Relaxed structures from a DFT study of the reaction O-Si(nPr)Cl2* + H2O → O-SiCl2(OH)* + C3H8 (co-reactant's ligand exchange; following O-H* + Si(nPr)Cl3 → O-Si(nPr)Cl2* + HCl; the grafted Si is bonded to one O of the surface) on α-cristobalite SiO2(101) with 4.9 single silanols per nm²

They can include metastable forms and reference structures, such as a clean host or a free molecule. Learned potentials proposed many of the starting structures, and made any amorphous part.

A slab (Cl2H16O65Si33), relaxed in r2SCAN+rVV10 with the first 40 atoms held:
116
Lattice="12.8567 0 0 -2.0524 12.6918 0 0 0 27.5" pbc="T T F"
H 7.08 2.814 6
H 3.353 5.987 6
H -0.375 9.16 6
H 8.755 12.333 6
H 1.73 0.184 6.474
H 10.859 3.357 6.474
H 7.132 6.53 6.474
H 3.405 9.703 6.474
O 5.86 1.102 7.332
O 2.133 4.275 7.332
O 11.262 7.448 7.332
O 7.535 10.621 7.332
Si 6.589 2.542 7.355
Si 2.862 5.715 7.355
Si -0.866 8.888 7.355
Si 8.264 12.061 7.355
Si 2.254 0.294 7.843
O 9.266 0.518 7.774
Si 11.383 3.467 7.843
O 5.539 3.691 7.774
Si 7.656 6.64 7.843
O 1.812 6.864 7.774
Si 3.929 9.813 7.843
O 10.942 10.037 7.774
O 0 2.816 7.898
O 9.129 5.989 7.898
O 5.402 9.162 7.898
O 1.675 12.335 7.898
Si 5.232 0.017 8.345
O 2.383 1.84 8.29
Si 1.505 3.19 8.345
O 11.512 5.013 8.29
Si 10.634 6.363 8.345
O 7.785 8.186 8.29
Si 6.907 9.536 8.345
O 4.058 11.358 8.29
O 7.806 2.577 8.414
O 4.078 5.75 8.414
O 0.351 8.923 8.414
O 9.48 12.096 8.414
Si 9.104 1.719 8.849
Si 10.772 11.236 8.84
O 10.408 2.673 8.863
Si 5.38 4.894 8.852
O 6.681 5.85 8.862
Si 1.65 8.065 8.854
O 2.952 9.021 8.864
O -0.775 12.184 8.869
O 5.253 0.629 9.841
O 1.537 3.805 9.837
O 10.681 7.011 9.821
O 6.942 10.189 9.819
O 8.899 1.144 10.341
O 10.509 10.619 10.311
O 5.211 4.329 10.355
O 1.464 7.505 10.359
O 9.275 5.33 11.242
O 5.534 8.514 11.242
Si 4.64 0.411 11.317
O 0.101 2.176 11.313
Si 0.913 3.573 11.305
Si 10.046 6.751 11.276
Si 6.305 9.937 11.274
O 1.77 11.701 11.323
O -0.093 4.792 11.64
O 9.028 7.953 11.631
O 5.283 11.128 11.639
O 3.647 1.632 11.668
Si 11.069 10.822 11.805
Si 9.439 1.337 11.856
Si 5.731 4.542 11.876
Si 1.975 7.698 11.884
O -0.324 10.151 11.927
O 10.902 0.677 12.011
O 7.204 3.921 12.09
O 3.454 7.092 12.079
O 9.59 2.901 12.237
O -1.619 12.382 12.166
O 5.848 6.108 12.259
O 2.075 9.263 12.29
Si 1.174 10.596 12.329
O 5.812 0.398 12.428
Si 12.436 1.053 12.356
O 2.085 3.591 12.417
Si 8.751 4.274 12.362
O 11.211 6.778 12.397
Si 4.993 7.472 12.364
O 7.488 9.951 12.38
O 8.401 0.59 12.837
Si 3.426 2.772 12.803
O 4.696 3.774 12.846
Si -0.327 5.922 12.775
Si 8.789 9.082 12.764
Si 5.102 12.254 12.798
O 0.951 6.91 12.854
O 10.074 10.083 12.859
O 8.957 4.941 13.834
O 5.139 8.158 13.834
O 1.182 11.231 13.827
O -0.233 1.614 13.864
H 9.843 4.861 14.21
O -0.683 5.24 14.208
H 6.026 8.181 14.215
O 8.461 8.396 14.2
O 3.149 2.132 14.263
H 4.718 10.649 14.305
O 4.976 11.575 14.258
H 8.824 7.52 14.37
H 0.237 1.03 14.474
H -0.15 4.494 14.5
H 3.862 1.681 14.721
H 11.008 11.143 14.811
O -1.148 11.746 15.09
Si 0.352 11.13 15.204
Cl 0.234 9.177 15.755
Cl 1.343 12.226 16.583

A slab (Cl2H16O65Si33), relaxed in r2SCAN+rVV10 with the first 40 atoms held:
116
Lattice="12.8567 0 0 -2.0524 12.6918 0 0 0 27.5" pbc="T T F"
H 7.08 2.814 6
H 3.353 5.987 6
H -0.375 9.16 6
H 8.755 12.333 6
H 1.73 0.184 6.474
H 10.859 3.357 6.474
H 7.132 6.53 6.474
H 3.405 9.703 6.474
O 5.86 1.102 7.332
O 2.133 4.275 7.332
O 11.262 7.448 7.332
O 7.535 10.621 7.332
Si 6.589 2.542 7.355
Si 2.862 5.715 7.355
Si -0.866 8.888 7.355
Si 8.264 12.061 7.355
Si 2.254 0.294 7.843
O 9.266 0.518 7.774
Si 11.383 3.467 7.843
O 5.539 3.691 7.774
Si 7.656 6.64 7.843
O 1.812 6.864 7.774
Si 3.929 9.813 7.843
O 10.942 10.037 7.774
O 0 2.816 7.898
O 9.129 5.989 7.898
O 5.402 9.162 7.898
O 1.675 12.335 7.898
Si 5.232 0.017 8.345
O 2.383 1.84 8.29
Si 1.505 3.19 8.345
O 11.512 5.013 8.29
Si 10.634 6.363 8.345
O 7.785 8.186 8.29
Si 6.907 9.536 8.345
O 4.058 11.358 8.29
O 7.806 2.577 8.414
O 4.078 5.75 8.414
O 0.351 8.923 8.414
O 9.48 12.096 8.414
Si 10.775 11.238 8.846
Si 9.105 1.718 8.852
O 10.408 2.673 8.865
Si 5.377 4.893 8.85
O 6.681 5.846 8.864
Si 1.65 8.066 8.85
O 2.953 9.021 8.864
O -0.775 12.19 8.866
O 5.262 0.649 9.834
O 1.533 3.806 9.836
O 10.659 6.987 9.835
O 6.958 10.174 9.822
O 8.908 1.138 10.345
O 5.173 4.327 10.347
O 10.542 10.649 10.328
O 1.453 7.504 10.353
O 5.53 8.495 11.244
O 1.803 11.661 11.249
Si 4.636 0.391 11.297
O 0.105 2.144 11.299
Si 0.907 3.55 11.296
O 9.29 5.29 11.287
Si 10.037 6.725 11.3
Si 6.329 9.904 11.276
O -0.113 4.753 11.646
O 5.304 11.101 11.621
O 3.621 1.584 11.678
O 9.011 7.911 11.67
Si 11.09 10.812 11.838
Si 9.432 1.31 11.868
Si 5.715 4.511 11.861
Si 1.993 7.687 11.868
O -0.29 10.163 11.945
O 10.903 0.664 12.038
O 7.179 3.853 12.011
O 3.462 7.054 12.036
O -1.614 12.37 12.244
O 9.567 2.867 12.277
O 5.84 6.067 12.275
O 2.104 9.246 12.293
Si 1.217 10.592 12.306
O 5.804 0.376 12.418
Si 12.438 1.039 12.364
O 2.076 3.559 12.408
Si 8.703 4.233 12.371
O 11.222 6.73 12.406
Si 5 7.44 12.358
O 7.492 9.905 12.391
O 8.397 0.535 12.838
Si 3.416 2.744 12.797
O 4.692 3.732 12.838
Si -0.297 5.903 12.767
O 0.968 6.903 12.846
Si 8.811 9.059 12.807
O 10.099 10.036 12.838
Si 5.085 12.215 12.77
O 5.241 8.046 13.847
O 1.305 11.295 13.762
O -0.158 1.557 13.887
O 8.744 4.855 13.865
H 5.006 8.965 14.026
H -0.34 2.475 14.116
O -0.506 5.141 14.197
H 9.583 5.158 14.224
O 4.887 11.396 14.159
O 3.142 2.118 14.266
O 8.648 8.431 14.284
H 7.8 8.024 14.488
H 3.889 1.844 14.805
H 4.312 11.763 14.839
H 1.251 0.442 14.886
H -0.104 5.533 14.975
Si 0.789 11.536 15.261
O -0.576 12.346 15.405
Cl 0.533 9.758 16.197
Cl 2.358 12.502 16.21
